Relaxed point defects in FeLiLa2O6 (R-3)

Each is one defect in a periodic cell, named by the atoms that it adds and removes. Nearby atoms may have rearranged, and its site needn't be the most stable one. Unless it was free, the lattice is the bulk crystal's, which may come from another functional.

One O vacancy (Fe8La16Li8O47, net moment 1.3 μB), relaxed in r2SCAN+rVV10:
79
Lattice="-5.4183 3.1283 8.7026 -5.4183 -3.1283 -8.7026 0 0 26.1079" pbc="T T T"
La -5.434 -3.11 -5.435
O -6.749 -2.117 -3.291
La -2.71 -1.528 -1.103
O -5.188 -1.496 -1.048
O -6.657 -0.886 1.042
La -5.499 -3.059 1.085
O -9.465 -0.562 1.071
O -4.042 -0.561 1.06
O -4.269 -2.143 3.343
La -5.409 0.022 3.285
O -7.877 0.056 3.321
O -2.489 0.074 3.303
Fe -5.419 -3.125 4.35
Fe -2.715 1.561 4.357
O -5.693 -1.652 5.412
La -8.144 -1.542 5.405
La -2.727 -1.534 5.449
O -9.353 0.621 5.364
O -3.919 0.632 5.406
O -6.766 1.024 5.431
Li -5.445 -0.011 6.543
O -6.979 -0.578 7.615
O -1.614 -0.595 7.63
La -2.74 1.58 7.603
O -4.164 -1.052 7.684
O -5.214 1.617 7.677
Fe -2.725 -1.571 8.702
Fe -8.15 -1.543 8.721
Fe -5.421 3.122 8.699
O -2.963 -0.088 9.767
La -5.428 -0.001 9.792
O -6.624 2.2 9.757
O -6.866 -2.164 9.85
O -8.492 -0.2 9.891
Li -8.154 1.547 10.891
Li -2.73 1.55 10.89
O -5.186 -1.465 11.984
O -1.422 0.522 12.009
O -6.821 0.565 12.018
O -4.255 0.978 12.012
La -8.072 -1.547 12.081
Fe -5.413 0.018 13.047
O -6.592 -0.967 14.099
O -9.445 -0.526 14.121
O -4.008 -0.534 14.093
O -5.661 1.481 14.126
Li -2.725 -1.562 15.24
Li -5.442 3.108 15.258
La -5.48 -0.081 16.234
O -4.238 -2.264 16.326
O -7.924 0.073 16.349
O -4.268 1.997 16.541
O -2.659 -0.017 16.553
O -5.6 -1.577 18.408
O -6.685 1.027 18.43
O -9.3 0.603 18.467
Li -0.011 0.003 19.585
Li -5.538 -0.036 19.659
O -4.032 -0.974 20.578
O -6.942 -0.632 20.717
La -8.147 1.549 20.68
O -5.133 1.637 20.673
O -1.478 -0.638 20.76
Fe -2.705 -1.559 21.751
O -8.356 -0.071 22.806
O -2.981 -0.079 22.812
O -6.591 2.182 22.821
La -5.441 -0.011 22.857
Li -2.733 1.561 23.942
O -6.801 0.555 25.037
La -5.448 3.098 25.03
O -1.403 0.55 25.051
O -4.233 0.946 25.066
Fe -5.413 0.003 26.103
La -8.062 1.447 27.212
O -5.634 1.5 27.157
La -2.717 1.554 27.197
O -4.099 2.12 29.407
La -5.402 3.094 31.537
